Relaxed structures from a DFT study of the gas-phase ligand exchange Pt(CH3)2(CO)2 + BH3 → PtH(CH3)(CO)2 + BH2CH3

They can include metastable forms and fragments. Learned potentials proposed many of the starting structures.

A free molecule (3 C, 4 H, 2 O and 1 Pt atoms, singlet), relaxed in ωB97X-D3(BJ):
10
pbc="F F F"
Pt -0.392 -0.025 0.383
C 1.517 0.413 -0.335
H 2.265 -0.141 0.255
H 1.672 0.17 -1.397
H 1.722 1.486 -0.196
C -0.901 -0.687 -1.397
O -1.126 -1.051 -2.446
C -2.034 -0.296 1.38
O -2.961 -0.428 2.021
H 0.238 0.558 1.732

The products' complex (1 B, 4 C, 9 H, 2 O and 1 Pt atoms, singlet), relaxed in ωB97X-D3(BJ):
17
pbc="F F F"
Pt -0.172 -0.848 -0.534
C -0.905 1.973 1.351
H -0.868 3.004 0.96
H -1.939 1.618 1.208
H -0.745 2.048 2.439
C 1.88 -1.026 -0.819
H 2.355 -0.176 -0.314
H 2.258 -1.964 -0.386
H 2.133 -1.001 -1.889
C -2.133 -0.629 -0.232
O -3.246 -0.525 -0.072
C -0.27 -2.427 -1.545
O -0.295 -3.384 -2.16
B 0.235 1.071 0.673
H 1.384 1.417 0.8
H 0.089 1 -0.63
H 0.238 -0.151 1.152
